Relaxed structures: Fm-3m TiN(100) on Pm-3m CsCl(100)

4 cells of TiN(100) on 2 of CsCl(100), with [01-1] along [011]; the film is strained by −3.3% and −3.3% in the plane and +1.3% along its normal. The learned potential PET-MAD placed the film on the substrate, for up to three pairs of terminations. DFT then relaxed up to 6 Å on each side of the interface, with the rest of the substrate held and the rest of the film rigid, and the same atoms of each slab alone.

The interface (10 Cl, 10 Cs, 24 N and 24 Ti atoms), relaxed in r2SCAN+rVV10:
68
Lattice="4.0925 4.0925 0 -4.0925 4.0925 0 0 0 48" pbc="T T F"
Cl 2.041 2.044 7.456
Cs 0.008 4.099 9.142
Cs -0.001 8.181 9.149
Cl 2.045 6.139 11.133
Cl 2.039 2.044 11.285
Cs 0 0 13.241
Cs 0 4.093 13.241
Cl -2.046 2.046 15.287
Cl 2.046 2.046 15.287
Cs 0 0 17.334
Cs 0 4.093 17.334
Cl -2.046 2.046 19.38
Cl 2.046 2.046 19.38
Cs 0 0 21.426
Cs 0 4.093 21.426
Cl -2.042 2.05 23.398
Cl -2.04 6.144 23.583
Cs 0.009 0.01 25.545
Cs 0.011 4.1 25.542
Cl -2.035 2.058 27.138
N 0.026 2.065 29.689
N -2.03 4.12 29.689
N 2.062 4.101 29.691
N 0.006 6.157 29.691
Ti -2.03 2.065 29.791
Ti 0.016 0.019 29.88
Ti 2.062 2.065 29.862
Ti 0.016 4.111 29.88
N 0.016 0.019 31.87
N -2.03 2.065 31.859
Ti 0.009 2.065 31.91
N 2.062 2.065 31.858
Ti -2.03 4.104 31.91
N 0.016 4.111 31.87
Ti 2.063 4.118 31.91
Ti 0.023 6.157 31.91
Ti 0.016 0.019 33.978
Ti -2.03 2.065 33.97
N 0.016 2.065 34.05
Ti 2.063 2.065 33.989
N -2.03 4.111 34.05
Ti 0.016 4.111 33.978
N 2.063 4.112 34.05
N 0.017 6.158 34.05
N 0.018 0.019 36.153
N -2.029 2.065 36.153
Ti 0.017 2.066 36.184
N 2.064 2.065 36.153
Ti -2.029 4.112 36.184
N 0.018 4.111 36.153
Ti 2.063 4.112 36.184
Ti 0.017 6.159 36.184
Ti 0.014 0.017 38.284
Ti -2.032 2.063 38.284
N 0.016 2.063 38.305
Ti 2.06 2.063 38.284
N -2.031 4.11 38.305
Ti 0.014 4.11 38.284
N 2.062 4.11 38.305
N 0.016 6.156 38.305
Ti 0.016 2.064 40.319
Ti -2.03 4.11 40.319
Ti 2.062 4.11 40.319
Ti 0.016 6.156 40.319
N 0.017 0.019 40.539
N -2.03 2.066 40.539
N 2.063 2.066 40.539
N 0.017 4.112 40.539

The slab of Pm-3m CsCl(100) alone (10 Cl and 10 Cs atoms), relaxed in r2SCAN+rVV10:
20
Lattice="4.0925 4.0925 0 -4.0925 4.0925 0 0 0 33.6" pbc="T T F"
Cl 2.041 2.044 6.915
Cs 0.008 4.099 8.601
Cs -0.001 8.181 8.608
Cl 2.045 6.139 10.592
Cl 2.039 2.044 10.745
Cs 0 0 12.7
Cs 0 4.093 12.7
Cl -2.046 2.046 14.747
Cl 2.046 2.046 14.747
Cs 0 0 16.793
Cs 0 4.093 16.793
Cl -2.046 2.046 18.839
Cl 2.046 2.046 18.839
Cs 0 0 20.885
Cs 0 4.093 20.885
Cl -2.045 2.051 22.822
Cl 2.049 2.05 23.047
Cs 0.006 0.009 24.994
Cs 0.002 4.094 24.989
Cl -2.047 2.049 26.627

The strained slab of Fm-3m TiN(100) alone (24 N and 24 Ti atoms), relaxed in r2SCAN+rVV10:
48
Lattice="4.0925 4.0925 0 -4.0925 4.0925 0 0 0 24" pbc="T T F"
N 0.021 2.071 6.576
N -2.025 4.117 6.576
N 2.068 4.117 6.576
N 0.021 6.163 6.576
Ti 0.021 0.025 6.777
Ti -2.025 2.071 6.777
Ti 2.068 2.071 6.777
Ti 0.021 4.117 6.777
N 0.021 0.025 8.77
N -2.025 2.071 8.77
Ti 0.022 2.071 8.819
N 2.068 2.071 8.77
Ti -2.025 4.117 8.819
N 0.021 4.117 8.77
Ti 2.068 4.117 8.819
Ti 0.021 6.164 8.819
Ti 0.022 0.025 10.877
Ti -2.025 2.071 10.877
Ti 2.068 2.071 10.877
Ti 0.022 4.117 10.877
N 0.022 2.071 10.956
N -2.025 4.117 10.956
N 2.068 4.117 10.956
N 0.022 6.164 10.956
N 0.022 0.024 13.056
N -2.024 2.071 13.056
Ti 0.021 2.072 13.087
N 2.068 2.071 13.056
Ti -2.025 4.118 13.087
N 0.022 4.117 13.056
Ti 2.068 4.118 13.087
Ti 0.021 6.164 13.087
Ti 0.018 0.023 15.187
Ti -2.028 2.069 15.187
N 0.02 2.069 15.209
Ti 2.065 2.069 15.187
N -2.026 4.115 15.209
Ti 0.019 4.115 15.187
N 2.066 4.115 15.209
N 0.02 6.161 15.209
Ti 0.021 2.069 17.222
Ti -2.026 4.115 17.222
Ti 2.067 4.115 17.222
Ti 0.021 6.162 17.222
N 0.021 0.025 17.443
N -2.025 2.071 17.443
N 2.067 2.071 17.443
N 0.021 4.117 17.443

The interface (10 Cl, 10 Cs, 24 N and 24 Ti atoms), relaxed in r2SCAN+rVV10:
68
Lattice="4.0925 4.0925 0 -4.0925 4.0925 0 0 0 48" pbc="T T F"
Cs 0.005 8.167 7.24
Cl -2.034 2.037 8.916
Cl -2.047 6.129 8.912
Cs 0.004 4.089 10.839
Cs -4.089 4.089 11.124
Cl -2.046 2.046 13.048
Cl 2.046 2.046 13.048
Cs 0 0 15.095
Cs 0 4.093 15.095
Cl -2.046 2.046 17.141
Cl 2.046 2.046 17.141
Cs 0 0 19.187
Cs 0 4.093 19.187
Cl -2.046 2.046 21.233
Cl 2.046 2.046 21.233
Cs -0.001 4.091 23.104
Cs 4.087 4.094 23.462
Cl -2.046 6.134 25.319
Cl 2.04 6.137 25.319
Cs -0.003 4.087 26.851
N 0.106 1.935 29.919
N -1.937 3.979 29.917
N 2.15 3.979 29.918
N 0.106 6.022 29.917
Ti -1.94 6.026 30.112
Ti 2.153 6.024 30.111
Ti 0.107 8.071 30.097
Ti 0.108 3.977 30.15
N 0.108 3.978 32.131
N -1.939 6.024 32.107
N 2.153 6.024 32.107
N 0.107 8.07 32.098
Ti 0.107 1.929 32.154
Ti -1.941 3.978 32.154
Ti 2.156 3.978 32.154
Ti 0.107 6.026 32.154
Ti 0.108 3.977 34.219
Ti -1.938 6.023 34.217
Ti 2.154 6.023 34.217
Ti 0.108 8.07 34.215
N 0.108 1.931 34.292
N -1.939 3.977 34.292
N 2.155 3.977 34.292
N 0.108 6.024 34.292
Ti 0.108 1.932 36.423
Ti -1.938 3.978 36.423
N 0.109 3.977 36.392
Ti 2.154 3.978 36.423
N -1.938 6.023 36.392
Ti 0.108 6.024 36.423
N 2.155 6.023 36.392
N 0.109 8.07 36.392
N 0.106 1.929 38.544
N -1.94 3.975 38.544
Ti 0.105 3.975 38.523
N 2.153 3.975 38.544
Ti -1.941 6.021 38.523
N 0.106 6.021 38.544
Ti 2.151 6.021 38.523
Ti 0.105 8.068 38.523
Ti 0.107 1.929 40.557
Ti -1.939 3.975 40.557
Ti 2.153 3.975 40.557
Ti 0.107 6.022 40.557
N 0.107 3.977 40.778
N -1.939 6.024 40.778
N 2.154 6.024 40.778
N 0.107 8.07 40.778

The slab of Pm-3m CsCl(100) alone (10 Cl and 10 Cs atoms), relaxed in r2SCAN+rVV10:
20
Lattice="4.0925 4.0925 0 -4.0925 4.0925 0 0 0 33.6" pbc="T T F"
Cs 0.005 8.167 6.895
Cl -2.034 2.037 8.57
Cl -2.047 6.129 8.566
Cs 0.004 4.089 10.494
Cs -4.089 4.089 10.779
Cl -2.046 2.046 12.703
Cl 2.046 2.046 12.703
Cs 0 0 14.749
Cs 0 4.093 14.749
Cl -2.046 2.046 16.795
Cl 2.046 2.046 16.795
Cs 0 0 18.841
Cs 0 4.093 18.841
Cl -2.046 2.046 20.888
Cl 2.046 2.046 20.888
Cs -0.002 4.091 22.794
Cs 4.09 4.09 23.11
Cl -2.05 6.133 25.018
Cl 2.04 6.133 25.014
Cs -0.006 4.084 26.622
